Relaxed surfaces of Sm2Au9Al3 (C2/c)

Miller indices refer to the conventional cell with roughly a = 13.8 Å, b = 7.9 Å, c = 10.9 Å, beta = 115.3°. A slab's termination, or an adsorbate's site, needn't be the most stable one. Unless it was free, the lattice is the bulk crystal's, which may come from another functional.

A (001) slab (12 Al, 36 Au and 8 Sm atoms), relaxed in r2SCAN with the first 28 atoms held:
56
Lattice="7.8592 0 0 -3.9296 6.8265 0 0 0 33.4619" pbc="T T F"
Sm 4.586 1.182 12.737
Sm 0.656 3.403 12.692
Au 5.461 4.165 12.66
Au 2.774 5.706 12.714
Au 1.531 0.42 12.769
Au 7.187 1.156 14.487
Au -0.679 5.696 14.512
Au 3.3 3.47 14.557
Al 2.064 1.215 15.199
Al -1.965 3.434 15.179
Al 1.865 5.652 15.16
Au 4.608 1.172 15.847
Au 0.629 3.398 15.802
Au -3.258 5.712 15.872
Au 1.156 1.162 17.644
Sm -0.656 5.686 17.622
Au 2.399 6.448 17.59
Au -1.531 2.702 17.699
Sm 3.273 3.464 17.667
Au 4.608 1.152 19.442
Au 0.672 3.439 19.417
Au -3.3 5.752 19.487
Al 2.064 1.108 20.09
Al 5.795 3.498 20.129
Al 1.965 5.716 20.11
Au -0.629 5.681 20.732
Au -0.672 1.167 20.802
Au 3.251 3.454 20.777
Au 2.356 1.859 7.76
Au 5.029 3.417 7.785
Au 2.365 4.988 7.783
Sm 7.193 1.108 7.923
Sm -0.704 5.689 7.945
Au 4.602 1.092 9.613
Au 0.575 3.422 9.583
Au -3.234 5.761 9.635
Al 5.907 3.372 10.206
Al 1.902 5.688 10.231
Al 1.983 1.191 10.261
Au 3.247 3.416 10.877
Au -0.645 1.122 10.951
Au -0.661 5.716 10.997
Au 1.542 1.898 22.539
Sm 4.605 1.163 22.573
Au -1.11 3.447 22.556
Au 1.532 4.957 22.616
Sm -3.28 5.742 22.599
Au -0.616 1.223 24.55
Au -0.631 5.701 24.546
Au 3.254 3.455 24.575
Al 2.002 1.15 24.995
Al -1.992 3.459 25.009
Al 2.004 5.776 25.041
Au 4.603 1.179 25.51
Au -3.263 5.742 25.525
Au 0.663 3.464 25.629
